Relaxed structures: I4/mmm In(110) on P63/mmc Cr2AlC(0001)

3 cells of In(110) on 5 of Cr2AlC(0001), with [001] along [1-100]; the film is strained by +3.6% and +0.7% in the plane and −3.5% along its normal. The learned potential PET-MAD placed the film on the substrate, for up to three pairs of terminations. DFT then relaxed up to 6 Å on each side of the interface, with the rest of the substrate held and the rest of the film rigid, and the same atoms of each slab alone.

The interface (Al10C10Cr20In15), relaxed in r2SCAN+rVV10:
55
Lattice="0 4.8917 0 -7.0606 -2.4459 0 0 0 35.84" pbc="T T F"
Al -4.241 -0.809 6.96
Al -5.653 1.637 6.96
Al -2.829 1.637 6.96
Al -0.005 1.637 6.96
Al -1.417 4.082 6.96
Cr -5.649 -1.628 9.136
Cr -4.237 0.818 9.136
Cr -1.412 0.818 9.136
Cr -2.824 3.264 9.136
Cr 0 3.264 9.136
C -5.649 0.004 10.193
C -2.824 0.004 10.193
C 0 0.004 10.193
C -4.236 2.45 10.193
C -1.412 2.45 10.193
Cr -7.06 -0.813 11.275
Cr -4.235 -0.813 11.275
Cr -5.647 1.633 11.275
Cr -2.823 1.633 11.275
Cr -1.411 4.079 11.275
Al -2.825 3.267 13.35
Al -5.648 -1.625 13.352
Al -4.237 0.821 13.352
Al -1.415 0.821 13.35
Al -0.001 3.269 13.352
Cr -4.229 -0.823 15.438
Cr -5.65 1.632 15.438
Cr -2.824 1.64 15.438
Cr -0.013 1.627 15.437
Cr -1.417 4.085 15.435
C -5.652 -0.014 16.489
C -2.828 0.009 16.527
C -0.008 0.005 16.52
C -4.232 2.452 16.527
C -1.414 2.455 16.531
Cr -5.653 -1.625 17.543
Cr -7.043 0.82 17.535
Cr -4.258 0.817 17.53
Cr -1.425 0.812 17.549
Cr -2.814 3.26 17.553
In -5.636 -0.084 19.817
In -3.087 1.784 19.81
In -1.094 4.255 19.809
In -5.616 2.43 21.869
In -3.246 -0.304 22.136
In -0.892 2.179 22.134
In -5.748 -0.63 24.488
In -3.395 1.816 24.488
In -1.041 4.262 24.488
In -3.394 -0.636 26.742
In -5.748 1.81 26.742
In -1.041 1.81 26.742
In -5.748 -0.631 29.018
In -3.394 1.815 29.018
In -1.041 4.261 29.018

The strained slab of I4/mmm In(110) alone (In15), relaxed in r2SCAN+rVV10:
15
Lattice="0 4.8917 0 -7.0606 -2.4459 0 0 0 22.4" pbc="T T F"
In -5.633 -0.418 6.67
In -3.279 2.028 6.67
In -0.926 4.474 6.67
In -3.279 -0.421 8.946
In -5.633 2.025 8.946
In -0.926 2.025 8.946
In -5.632 -0.42 11.2
In -3.279 2.026 11.2
In -0.925 4.472 11.2
In -3.278 -0.426 13.453
In -5.632 2.02 13.453
In -0.925 2.02 13.453
In -5.631 -0.421 15.73
In -3.278 2.025 15.73
In -0.924 4.471 15.73

The interface (Al10C10Cr20In15), relaxed in r2SCAN+rVV10:
55
Lattice="0 4.8917 0 -7.0606 -2.4459 0 0 0 35.84" pbc="T T F"
Cr -7.058 -0.815 6.971
Cr -4.234 -0.815 6.971
Cr -5.646 1.631 6.971
Cr -2.822 1.631 6.971
Cr -1.41 4.077 6.971
C -7.059 -2.445 7.983
C -5.647 0.001 7.983
C -2.823 0.001 7.983
C -4.235 2.447 7.983
C -1.411 2.447 7.983
Cr -5.645 -1.629 9.077
Cr -7.057 0.816 9.077
Cr -4.232 0.817 9.077
Cr -1.408 0.817 9.077
Cr -2.82 3.262 9.077
Al -4.236 -0.815 11.176
Al -5.649 1.631 11.176
Al -2.824 1.631 11.176
Al 0 1.631 11.176
Al -1.412 4.076 11.176
Cr -5.644 -1.631 13.244
Cr -0.005 3.261 13.244
Cr -4.231 0.814 13.255
Cr -1.419 0.814 13.255
Cr -2.826 3.26 13.261
C -5.647 -0.002 14.313
C -2.823 0 14.332
C -4.233 2.445 14.325
C -1.415 2.444 14.324
C -0.001 4.889 14.313
Cr -7.059 -0.818 15.372
Cr -4.239 -0.817 15.403
Cr -5.649 1.63 15.371
Cr -2.824 1.629 15.418
Cr -1.41 4.072 15.4
Al -5.657 -1.634 17.393
Al -7.037 0.807 17.387
Al -4.235 0.825 17.422
Al -1.408 0.818 17.418
Al -2.82 3.279 17.441
In -2.763 -0.256 19.926
In -5.213 1.971 19.888
In -0.431 1.981 19.873
In -5.187 -0.344 22.133
In -2.807 2.176 22.125
In -0.441 4.524 22.15
In -2.796 -0.417 24.474
In -5.149 2.029 24.474
In -0.442 2.029 24.474
In -5.149 -0.423 26.728
In -2.795 2.023 26.728
In -0.442 4.469 26.728
In -2.795 -0.417 29.004
In -5.149 2.029 29.004
In -0.442 2.029 29.004
